Relaxed structures from a DFT study of Nb on Si's site in Si (Fd-3m)

They can include metastable forms and reference structures, such as a clean host or a free molecule. Learned potentials proposed many of the starting structures, and made any amorphous part.

A periodic cell (NbSi255, charge -1, net moment 2 μB), relaxed in DD-r2SCAN (8.5% exact exchange):
256
Lattice="-10.8755 10.8755 10.8755 10.8755 -10.8755 10.8755 10.8755 10.8755 -10.8755" pbc="T T T"
Si 9.519 9.517 -9.515
Si 8.159 10.876 -8.156
Si 6.799 9.516 -6.797
Si 12.15 9.432 -6.713
Si 5.436 5.437 -5.438
Si 10.873 5.438 -5.436
Si 13.587 8.13 -5.411
Si 8.157 8.155 -5.436
Si 5.439 10.875 -5.438
Si 10.848 10.869 -5.411
Si 4.078 4.08 -4.078
Si 9.515 4.078 -4.078
Si 14.954 4.078 -4.077
Si 6.796 6.797 -4.078
Si 12.24 6.774 -4.055
Si 4.078 9.517 -4.079
Si 9.492 9.521 -4.055
Si 6.797 12.236 -4.077
Si 5.434 2.716 -2.716
Si 10.875 2.718 -2.717
Si 16.311 2.719 -2.72
Si 8.154 5.436 -2.717
Si 13.593 5.421 -2.701
Si 5.436 8.157 -2.717
Si 10.873 8.155 -2.719
Si 2.718 10.876 -2.719
Si 8.139 10.875 -2.701
Si 5.437 13.593 -2.72
Si 4.077 1.359 -1.355
Si 9.515 1.36 -1.36
Si 14.954 1.358 -1.358
Si 6.795 4.076 -1.357
Si 4.078 6.797 -1.36
Si 9.515 6.797 -1.359
Si 1.36 9.515 -1.358
Si 4.077 12.236 -1.358
Si 1.358 14.954 -1.36
Si 4.072 17.65 -1.382
Si 12.235 4.067 -1.348
Si 6.785 9.517 -1.348
Si 10.873 0 0.001
Si 16.315 0 0.001
Si 2.712 2.746 -0.027
Si 8.154 2.716 0.003
Si 13.594 2.712 0.007
Si 5.434 5.436 0.003
Si 10.875 5.437 0.002
Si 2.718 8.155 0.001
Si 8.155 8.157 0.002
Si 0.007 10.875 0.007
Si 5.43 10.876 0.007
Si 2.719 13.597 0.001
Si 0.002 16.315 0.003
Si 2.725 19.005 -0.027
Si 1.275 1.444 1.276
Si 9.513 -1.36 1.36
Si 14.955 -1.356 1.363
Si 6.793 1.359 1.361
Si 12.233 1.356 1.363
Si 17.675 1.36 1.36
Si 4.077 4.075 1.361
Si 9.515 4.08 1.359
Si 14.954 4.077 1.361
Si 1.359 6.794 1.36
Si 6.798 6.797 1.359
Si 12.236 6.798 1.359
Si -1.359 9.515 1.361
Si 4.075 9.514 1.363
Si 9.516 9.517 1.359
Si 1.362 12.237 1.363
Si 6.796 12.236 1.361
Si -1.361 14.954 1.359
Si 4.078 14.957 1.36
Si 1.36 17.676 1.361
Si 10.873 -2.719 2.719
Si 16.315 -2.719 2.719
Nb 2.718 0 2.719
Si 8.153 0 2.719
Si 13.594 0 2.719
Si -0.027 2.746 2.712
Si 5.464 2.746 2.726
Si 10.873 2.719 2.719
Si 16.315 2.719 2.719
Si 2.718 5.434 2.719
Si 13.594 5.438 2.719
Si 8.173 5.455 2.72
Si 0 8.155 2.719
Si 5.437 8.155 2.719
Si 10.882 8.164 2.719
Si -2.719 10.876 2.719
Si 2.718 10.876 2.719
Si 8.156 10.876 2.719
Si 0 13.597 2.719
Si 5.437 13.597 2.719
Si 2.718 16.317 2.719
Si -0.027 19.005 2.726
Si 4.077 -4.075 4.078
Si 9.515 -4.08 4.079
Si 14.954 -4.077 4.077
Si 6.793 -1.358 4.078
Si 12.233 -1.356 4.075
Si -1.356 1.359 4.078
Si 9.513 1.36 4.079
Si 14.955 1.356 4.075
Si -4.079 4.08 4.079
Si 1.36 4.075 4.078
Si 6.82 4.101 4.073
Si 12.234 4.077 4.077
Si -1.361 6.797 4.079
Si 4.078 6.794 4.079
Si 9.527 6.808 4.078
Si -4.08 9.517 4.079
Si 1.362 9.514 4.075
Si 6.796 9.515 4.077
Si -1.359 12.236 4.077
Si 4.075 12.237 4.075
Si 1.359 14.957 4.079
Si -1.383 17.65 4.073
Si 4.162 1.443 4.163
Si 5.434 -5.436 5.435
Si 10.875 -5.437 5.437
Si 8.154 -2.716 5.435
Si 13.594 -2.712 5.431
Si 10.873 0 5.438
Si -2.717 2.716 5.435
Si 8.156 2.721 5.44
Si 13.593 2.712 5.431
Si -5.439 5.437 5.437
Si 0.002 5.436 5.435
Si 5.439 5.437 5.44
Si 10.876 5.439 5.438
Si -2.718 8.157 5.437
Si 2.719 8.155 5.438
Si 8.157 8.158 5.438
Si -5.439 10.875 5.44
Si 0.007 10.876 5.431
Si 5.43 10.875 5.431
Si -2.721 13.593 5.438
Si 2.718 13.597 5.438
Si 5.464 0.007 5.465
Si 2.725 2.746 5.465
Si 9.515 -6.797 6.797
Si 6.795 -4.076 6.796
Si 12.235 -4.067 6.786
Si 4.077 -1.358 6.794
Si 9.515 -1.36 6.799
Si 1.36 1.359 6.794
Si 6.82 1.354 6.821
Si 12.234 1.358 6.797
Si -1.358 4.076 6.796
Si 4.072 4.101 6.821
Si 9.516 4.079 6.798
Si 14.953 4.067 6.786
Si -4.079 6.797 6.797
Si 1.358 6.797 6.799
Si 6.797 6.798 6.798
Si 12.234 6.796 6.798
Si -6.798 9.516 6.8
Si -1.349 9.517 6.786
Si 4.077 9.515 6.797
Si 9.514 9.516 6.798
Si -4.078 12.236 6.798
Si 1.36 12.236 6.797
Si 6.785 12.235 6.786
Si 13.593 -5.421 8.14
Si 13.595 5.421 8.14
Si -2.702 10.875 8.14
Si 8.139 10.876 8.14
Si 10.873 -8.155 8.157
Si 8.154 -5.436 8.155
Si 5.434 -2.716 8.155
Si 10.875 -2.718 8.156
Si 2.718 0 8.154
Si 8.173 0.001 8.174
Si 0.002 2.716 8.155
Si 5.439 2.721 8.156
Si 10.876 2.719 8.158
Si -2.718 5.436 8.155
Si 8.158 5.44 8.159
Si 2.719 5.455 8.174
Si -5.437 8.155 8.157
Si 0.001 8.157 8.156
Si 5.437 8.158 8.158
Si 10.878 8.16 8.159
Si -8.157 10.876 8.16
Si 2.718 10.876 8.157
Si 6.796 -6.797 9.516
Si 12.24 -6.774 9.493
Si 4.078 -4.08 9.516
Si 9.515 -4.078 9.516
Si 1.359 -1.36 9.514
Si 6.798 -1.36 9.516
Si -1.361 1.36 9.516
Si 4.078 1.36 9.514
Si 9.527 1.359 9.528
Si -4.079 4.078 9.516
Si 1.358 4.08 9.516
Si 6.797 4.079 9.517
Si -1.36 6.797 9.516
Si 4.077 6.808 9.528
Si 9.517 6.799 9.518
Si -9.516 9.517 9.52
Si -4.056 9.521 9.493
Si 1.358 9.517 9.517
Si 6.797 9.516 9.515
Si 9.492 12.23 9.493
Si -5.412 10.869 10.849
Si 10.848 10.882 10.849
Si 8.157 -8.155 10.874
Si 5.436 -5.437 10.876
Si 10.873 -5.438 10.874
Si 2.718 -2.719 10.874
Si 8.155 -2.718 10.876
Si 0 0 10.874
Si 5.437 0 10.874
Si -2.718 2.718 10.876
Si 2.719 2.719 10.874
Si 8.157 2.719 10.877
Si -5.437 5.438 10.874
Si 0.001 5.437 10.876
Si 5.437 5.439 10.877
Si -2.72 8.155 10.874
Si 2.718 8.164 10.883
Si 8.158 8.16 10.879
Si 9.492 -6.774 12.241
Si 6.785 -4.067 12.236
Si 4.075 -1.356 12.234
Si 1.362 1.356 12.234
Si 6.796 1.358 12.235
Si -1.349 4.067 12.236
Si 4.077 4.077 12.235
Si -4.056 6.774 12.241
Si 1.358 6.798 12.236
Si 6.797 6.796 12.235
Si -6.714 9.432 12.151
Si 8.139 -5.421 13.594
Si 5.43 -2.712 13.595
Si 2.718 0 13.595
Si 0.007 2.712 13.595
Si 5.43 2.712 13.594
Si -2.702 5.421 13.594
Si 2.718 5.438 13.595
Si 8.139 5.421 13.596
Si -5.412 8.13 13.588
Si 4.077 -4.077 14.955
Si 1.362 -1.356 14.956
Si -1.359 1.358 14.955
Si 4.075 1.356 14.956
Si -4.078 4.078 14.955
Si 1.36 4.077 14.955
Si 6.785 4.067 14.954
Si 2.719 -2.719 16.316
Si 0 0 16.316
Si -2.721 2.719 16.312
Si 2.718 2.719 16.316
Si 1.359 1.36 17.676

A periodic cell (NbSi255, charge +1), relaxed in r2SCAN:
256
Lattice="-10.8885 10.8885 10.8885 10.8885 -10.8885 10.8885 10.8885 10.8885 -10.8885" pbc="T T T"
Si 14.967 6.804 -6.807
Si 12.244 9.523 -6.807
Si 9.525 12.246 -6.807
Si 6.804 14.964 -6.804
Si 16.326 5.443 -5.444
Si 5.436 5.451 -5.436
Si 8.161 8.164 -5.449
Si 13.606 8.164 -5.447
Si 10.885 10.885 -5.447
Si 8.164 13.605 -5.443
Si 5.446 16.323 -5.437
Si 9.529 4.086 -4.08
Si 6.806 6.808 -4.08
Si 12.247 6.799 -4.09
Si 9.52 9.526 -4.09
Si 6.786 12.251 -4.097
Si 4.09 4.125 -4.036
Si 5.446 2.725 -2.707
Si 8.163 5.442 -2.721
Si 13.601 5.414 -2.747
Si 2.712 5.469 -2.692
Si 5.437 8.166 -2.721
Si 10.877 8.156 -2.734
Si 8.135 10.88 -2.747
Si 5.435 13.61 -2.723
Si 4.083 1.362 -1.354
Si 1.359 4.083 -1.354
Si 6.807 4.087 -1.351
Si 12.248 4.076 -1.361
Si 17.696 4.073 -1.364
Si 9.523 6.802 -1.359
Si 14.978 6.758 -1.403
Si 1.359 9.53 -1.358
Si 6.797 9.527 -1.361
Si 12.242 9.521 -1.381
Si 4.077 12.251 -1.361
Si 9.479 12.257 -1.403
Si 6.794 14.975 -1.364
Si 4.076 17.693 -1.361
Si 9.54 1.362 -1.342
Si 4.083 6.819 -1.342
Si 13.574 8.083 -0.074
Si 10.804 10.853 -0.074
Si 5.443 0 0.006
Si 10.896 -0.003 0.01
Si 2.721 2.722 0.006
Si 8.166 2.722 0.008
Si 13.61 2.716 0
Si 19.055 2.714 0.001
Si -0.002 5.443 0.006
Si 5.443 5.445 0.008
Si 10.88 5.435 -0.002
Si 16.335 5.429 -0.003
Si 2.718 8.175 0.011
Si 8.156 8.159 -0.002
Si 5.437 10.889 0
Si 2.717 13.624 -0.013
Si 8.15 13.614 -0.003
Si 5.435 16.334 0.001
Si 2.716 19.056 -0.001
Si 0 21.772 -0.001
Si 4.075 -1.359 1.361
Si 9.525 -1.36 1.365
Si 1.362 1.355 1.361
Si 6.804 1.362 1.366
Si 12.251 1.361 1.368
Si 17.693 1.356 1.36
Si -1.349 4.065 1.36
Si 4.083 4.083 1.366
Si 9.525 4.083 1.367
Si 14.971 4.076 1.36
Si 1.361 6.804 1.365
Si 6.804 6.804 1.368
Si 12.237 6.794 1.362
Si -1.356 9.526 1.361
Si 4.082 9.53 1.368
Si 9.515 9.516 1.362
Si 1.361 12.256 1.355
Si 6.797 12.25 1.36
Si 4.077 14.972 1.36
Si 1.355 17.692 1.359
Si 5.433 -2.713 2.725
Si 10.885 -2.719 2.726
Si 2.722 0.001 2.725
Si 8.165 0.002 2.726
Si 13.61 -0.003 2.721
Si 19.054 -0.004 2.72
Si 0.007 2.712 2.725
Si 5.456 2.735 2.727
Si 10.888 2.723 2.727
Si 16.331 2.716 2.722
Si -2.698 5.414 2.731
Si 2.723 5.444 2.726
Si 13.614 5.442 2.718
Si 8.2 5.479 2.726
Si 0.001 8.164 2.726
Si 5.444 8.167 2.727
Si 10.988 8.267 2.712
Si -2.714 10.882 2.729
Si 2.718 10.889 2.721
Si 8.163 10.893 2.718
Si -0.002 13.612 2.717
Si 5.437 13.611 2.722
Si 2.717 16.333 2.72
Si -0.01 19.046 2.721
Si 9.52 -4.076 4.085
Si 14.971 -4.077 4.085
Si 6.802 -1.358 4.084
Si 12.244 -1.359 4.088
Si 17.69 -1.362 4.08
Si 4.088 1.367 4.083
Si 9.524 1.364 4.088
Si 14.964 1.361 4.081
Si 1.363 4.081 4.084
Si 6.825 4.105 4.084
Si 12.25 4.088 4.082
Si -1.355 6.799 4.085
Si 4.085 6.803 4.088
Si 14.97 6.794 4.094
Si 9.589 6.868 4.06
Si -4.064 9.521 4.09
Si 1.362 9.523 4.088
Si 6.809 9.529 4.082
Si -1.356 12.25 4.085
Si 4.082 12.243 4.081
Si 9.515 12.249 4.094
Si -4.107 14.949 4.106
Si 1.359 14.969 4.08
Si 6.797 14.972 4.084
Si -1.376 17.68 4.083
Si 8.161 -2.717 5.447
Si 13.606 -2.719 5.446
Si 5.444 0.005 5.445
Si 16.321 -0.003 5.436
Si 2.726 2.723 5.445
Si 8.169 2.731 5.449
Si 13.605 2.723 5.444
Si 0.004 5.44 5.447
Si 5.452 5.448 5.449
Si 10.9 5.471 5.431
Si 8.192 8.179 5.431
Si 0.001 10.885 5.446
Si 5.444 10.884 5.444
Si 2.718 13.6 5.436
Si -0.004 16.328 5.439
Si 10.877 -5.432 5.455
Si 10.878 0.001 5.453
Si -2.712 8.156 5.455
Si 2.722 8.157 5.453
Si -5.371 10.853 5.528
Si -2.716 13.604 5.452
Si 8.156 13.613 5.452
Si 12.272 6.868 6.742
Si 9.589 9.551 6.742
Si 9.523 -6.807 6.809
Si 6.806 -4.086 6.803
Si 12.247 -4.076 6.812
Si 4.082 -1.362 6.799
Si 9.512 -1.36 6.819
Si 14.967 -1.36 6.806
Si 1.359 1.361 6.799
Si 6.801 1.364 6.811
Si 12.243 1.364 6.808
Si -1.365 4.086 6.803
Si 4.085 4.08 6.811
Si 9.536 4.101 6.796
Si 14.964 4.083 6.806
Si -4.086 6.802 6.809
Si 1.361 6.792 6.819
Si 6.822 6.815 6.796
Si -6.807 9.516 6.817
Si -1.355 9.526 6.812
Si 4.085 9.522 6.808
Si 1.361 12.246 6.806
Si 6.804 12.243 6.806
Si 4.083 14.953 6.792
Si -4.042 12.257 6.853
Si 13.606 5.479 8.131
Si 10.9 8.179 8.139
Si 8.2 10.885 8.131
Si 10.88 -8.164 8.176
Si 8.163 -5.446 8.169
Si 5.436 -2.73 8.16
Si 10.885 -2.717 8.171
Si 2.715 -0.006 8.158
Si 8.144 0.001 8.187
Si 13.606 0.002 8.167
Si -0.009 2.715 8.16
Si 5.441 2.72 8.177
Si 10.882 2.731 8.163
Si -2.725 5.442 8.169
Si 2.722 5.424 8.187
Si 8.169 5.448 8.163
Si -5.443 8.159 8.176
Si 0.004 8.164 8.171
Si 5.452 8.162 8.163
Si -8.163 10.893 8.169
Si -2.698 10.88 8.197
Si 2.723 10.885 8.167
Si -0.002 13.605 8.167
Si 5.443 13.603 8.166
Si 9.529 -4.086 9.525
Si 4.067 1.346 9.534
Si 9.521 1.364 9.53
Si 1.338 4.061 9.55
Si 6.805 4.084 9.527
Si 12.247 4.105 9.506
Si -1.365 6.808 9.525
Si 4.085 6.8 9.53
Si 9.536 6.815 9.51
Si -4.084 9.527 9.535
Si 1.363 9.526 9.53
Si 6.825 9.527 9.506
Si 4.083 12.245 9.528
Si 9.525 12.243 9.528
Si 6.782 -1.383 9.55
Si 8.172 -2.73 10.896
Si 5.402 -0.014 10.93
Si 10.887 0.005 10.888
Si 2.707 2.681 10.93
Si 8.155 2.72 10.891
Si 5.441 5.434 10.891
Si 10.882 5.448 10.88
Si -0.009 5.451 10.896
Si -2.724 8.166 10.894
Si 2.726 8.166 10.888
Si 8.169 8.162 10.88
Si 5.456 10.884 10.876
Si 6.846 -4.131 12.242
Si 4.112 -1.612 12.22
Si 1.109 1.391 12.219
Si -1.41 4.125 12.242
Si 9.521 4.08 12.246
Si -4.103 6.819 12.248
Si 1.359 6.811 12.25
Si 6.801 6.8 12.246
Si 4.088 9.528 12.243
Si 9.524 9.522 12.247
Si 6.798 1.346 12.265
Si 4.067 4.077 12.265
Nb 3.224 0.503 13.107
Si 5.518 -2.806 13.647
Si 5.402 2.681 13.625
Si -0.085 2.797 13.647
Si 8.144 5.424 13.609
Si -2.753 5.469 13.619
Si 2.715 5.453 13.617
Si 5.444 8.166 13.606
Si 1.619 -1.102 14.713
Si 1.353 4.104 14.978
Si 4.112 1.391 15.222
Si 2.731 -2.622 16.233
Si 0.099 0.01 16.233
Si 2.685 2.796 16.416
Si 1.349 1.36 17.705
Si 1.361 -1.36 20.411

A periodic cell (NbSi255, net moment 1 μB), relaxed in r2SCAN:
256
Lattice="-10.8885 10.8885 10.8885 10.8885 -10.8885 10.8885 10.8885 10.8885 -10.8885" pbc="T T T"
Si 9.485 12.28 -6.809
Si 8.151 8.165 -5.442
Si 10.783 10.972 -5.361
Si 8.134 13.633 -5.444
Si 9.525 4.083 -4.084
Si 14.974 4.085 -4.085
Si 6.796 6.803 -4.081
Si 12.236 6.791 -4.069
Si 4.079 9.527 -4.081
Si 9.484 9.524 -4.052
Si 6.795 12.252 -4.081
Si 5.444 2.722 -2.721
Si 10.888 2.723 -2.724
Si 16.332 2.723 -2.722
Si 8.165 5.446 -2.723
Si 13.609 5.436 -2.713
Si 5.437 8.165 -2.718
Si 10.883 8.172 -2.72
Si 2.72 10.889 -2.72
Si 8.134 10.889 -2.699
Si 5.438 13.613 -2.719
Si 2.721 16.335 -2.721
Si 4.085 1.359 -1.359
Si 9.53 1.362 -1.363
Si 14.968 1.362 -1.363
Si 20.414 1.36 -1.361
Si 6.805 4.084 -1.361
Si 12.248 4.078 -1.355
Si 4.079 6.804 -1.358
Si 9.525 6.807 -1.361
Si 1.36 9.527 -1.359
Si 9.524 12.247 -1.362
Si 4.079 12.25 -1.358
Si 6.785 9.525 -1.344
Si 10.889 0 -0.001
Si 16.326 0.001 -0.003
Si 2.721 2.73 -0.008
Si 8.171 2.725 -0.002
Si 13.609 2.719 0.003
Si 19.053 2.721 0.002
Si 0 5.443 0.002
Si 5.444 5.444 0
Si 10.888 5.446 -0.001
Si 2.72 8.166 0.003
Si 8.162 8.167 0.001
Si 0.001 10.889 0.003
Si 5.432 10.889 0.011
Si 10.886 10.888 -0.001
Si 2.721 13.612 0.002
Si 1.348 1.375 1.347
Si 1.373 17.68 1.347
Si 9.53 -1.361 1.36
Si 14.968 -1.361 1.36
Si 6.814 1.363 1.359
Si 12.248 1.36 1.363
Si 17.685 1.363 1.359
Si -1.363 4.083 1.363
Si 4.085 4.082 1.363
Si 9.53 4.086 1.361
Si 14.968 4.086 1.36
Si 1.361 6.804 1.363
Si 6.804 6.805 1.362
Si 12.249 6.807 1.36
Si -1.355 9.528 1.368
Si 4.076 9.527 1.368
Si 9.526 9.527 1.36
Si 6.805 12.249 1.361
Si 1.36 12.251 1.363
Si -1.364 14.973 1.363
Si 4.084 14.972 1.363
Si 2.827 0.083 2.639
Si -0.106 18.971 2.639
Si 10.889 -2.722 2.723
Si 16.326 -2.723 2.721
Si 8.172 0.001 2.721
Si 13.609 0 2.723
Si 19.039 0.002 2.721
Si -0.005 2.724 2.728
Si 5.475 2.745 2.722
Si 10.889 2.724 2.722
Si 16.326 2.726 2.721
Si 2.723 5.443 2.723
Si 13.608 5.447 2.722
Si 8.177 5.455 2.721
Si 0.002 8.165 2.726
Si 5.443 8.166 2.723
Si 10.89 8.17 2.721
Si -2.722 10.889 2.723
Si 2.719 10.89 2.726
Si 8.166 10.887 2.722
Si -0.002 13.612 2.723
Si 5.447 13.61 2.723
Si 2.726 16.331 2.728
Si 9.53 -4.085 4.083
Si 14.968 -4.085 4.084
Nb 1.36 -1.361 4.083
Si 6.814 -1.361 4.083
Si 12.249 -1.361 4.083
Si 17.684 -1.361 4.083
Si 4.125 1.392 4.087
Si 9.53 1.363 4.084
Si 14.968 1.363 4.083
Si 1.36 4.084 4.083
Si 6.825 4.1 4.085
Si 12.249 4.085 4.083
Si 17.673 4.1 4.081
Si -1.363 6.804 4.083
Si 4.084 6.804 4.084
Si 9.533 6.812 4.084
Si -4.084 9.527 4.083
Si 1.36 9.527 4.083
Si 6.805 9.527 4.083
Si -1.363 12.251 4.084
Si 4.084 12.251 4.083
Si 1.36 14.971 4.083
Si -1.404 17.663 4.087
Si 10.889 -5.446 5.445
Si 16.326 -5.448 5.446
Si 8.172 -2.723 5.446
Si 13.609 -2.722 5.444
Si 5.459 0.002 5.446
Si 10.889 0 5.444
Si 16.326 0.001 5.446
Si 2.726 2.724 5.439
Si 8.172 2.726 5.446
Si 13.609 2.724 5.445
Si -0.002 5.443 5.444
Si 5.447 5.445 5.444
Si 10.89 5.447 5.445
Si -2.722 8.166 5.443
Si 2.719 8.165 5.441
Si 8.166 8.167 5.445
Si -5.445 10.887 5.445
Si 0.002 10.89 5.441
Si 5.443 10.889 5.443
Si -2.726 13.61 5.444
Si 2.723 13.612 5.444
Si -0.005 16.331 5.439
Si 2.827 -2.805 5.528
Si 9.53 -6.808 6.806
Si 14.968 -6.808 6.807
Si 6.814 -4.085 6.808
Si 12.248 -4.082 6.804
Si 4.125 -1.358 6.836
Si 9.53 -1.361 6.807
Si 1.373 1.375 6.82
Si 6.813 1.363 6.808
Si 12.25 1.36 6.804
Si -1.364 4.082 6.803
Si 4.084 4.083 6.804
Si 9.53 4.086 6.807
Si 14.968 4.086 6.806
Si -4.084 6.805 6.805
Si 1.36 6.804 6.804
Si 6.805 6.806 6.805
Si 12.249 6.807 6.807
Si -6.805 9.527 6.807
Si -1.355 9.527 6.799
Si 4.076 9.528 6.799
Si 9.526 9.528 6.807
Si -4.084 12.249 6.805
Si 6.804 12.249 6.805
Si 1.361 12.251 6.804
Si 10.888 -8.168 8.168
Si 8.171 -5.447 8.169
Si 13.609 -5.441 8.164
Si 5.475 -2.722 8.189
Si 10.889 -2.722 8.168
Si 2.726 -0.006 8.168
Si 8.172 0.001 8.17
Si 0 2.73 8.175
Si 5.445 2.721 8.165
Si 10.889 2.719 8.164
Si -2.723 5.444 8.166
Si 2.721 5.443 8.165
Si 8.166 5.444 8.167
Si -5.442 8.167 8.166
Si 0.001 8.166 8.164
Si 5.432 8.165 8.156
Si 10.886 8.167 8.168
Si -8.165 10.888 8.168
Si -2.711 10.889 8.156
Si 2.72 10.889 8.164
Si 8.162 10.888 8.166
Si 6.805 -6.806 9.528
Si 12.248 -6.8 9.522
Si 4.085 -4.081 9.526
Si 9.53 -4.084 9.53
Si 1.36 -1.361 9.528
Si 6.825 -1.359 9.544
Si 4.084 1.36 9.527
Si 9.53 1.362 9.53
Si -4.085 4.084 9.528
Si 1.362 4.089 9.533
Si 6.804 4.083 9.527
Si 12.25 4.078 9.522
Si -6.805 6.807 9.528
Si -1.358 6.804 9.525
Si 4.079 6.805 9.525
Si 9.524 6.807 9.529
Si -9.528 9.527 9.527
Si -4.064 9.525 9.511
Si 1.36 9.527 9.526
Si 6.785 9.529 9.511
Si 5.444 -5.444 10.888
Si 2.723 -2.722 10.888
Si 8.177 -2.723 10.9
Si 5.447 0 10.89
Si -2.723 2.722 10.888
Si 2.721 2.72 10.888
Si 8.166 2.723 10.889
Si -5.444 5.446 10.89
Si 0 5.447 10.891
Si 5.438 5.442 10.886
Si 10.889 5.436 10.88
Si -8.162 8.172 10.887
Si -2.716 8.165 10.885
Si 2.72 8.166 10.887
Si 8.134 8.166 10.866
Si -5.414 10.889 10.866
Si 10.883 10.883 10.887
Si 6.805 -4.082 12.25
Si 4.084 -1.361 12.249
Si 1.36 1.359 12.248
Si -1.358 4.081 12.249
Si 4.079 4.081 12.249
Si -4.076 6.803 12.248
Si 6.795 6.803 12.248
Si -6.764 9.524 12.219
Si 9.484 9.531 12.219
Si 6.805 1.361 12.251
Si 1.361 6.807 12.251
Si 8.163 -5.443 13.611
Si 5.443 -2.721 13.611
Si 2.719 -0.003 13.609
Si 0.001 2.719 13.61
Si 5.432 2.711 13.61
Si -2.717 5.441 13.61
Si 2.72 5.443 13.611
Si 8.134 5.421 13.611
Si -5.43 8.165 13.609
Si 4.076 -4.076 14.971
Si 1.36 -1.361 14.972
Si -1.355 1.354 14.971
Si 4.076 1.354 14.973
Si -4.064 4.067 14.97
Si 1.36 4.081 14.972
Si 6.785 4.067 14.974
Si -6.764 6.775 14.968
Si 5.432 -5.433 16.334
Si 2.719 -2.719 16.334
Si 0.002 -0.003 16.334
Si -2.711 2.711 16.334
Si 2.72 2.719 16.334
Si -5.414 5.422 16.333
Si 1.361 1.359 17.696
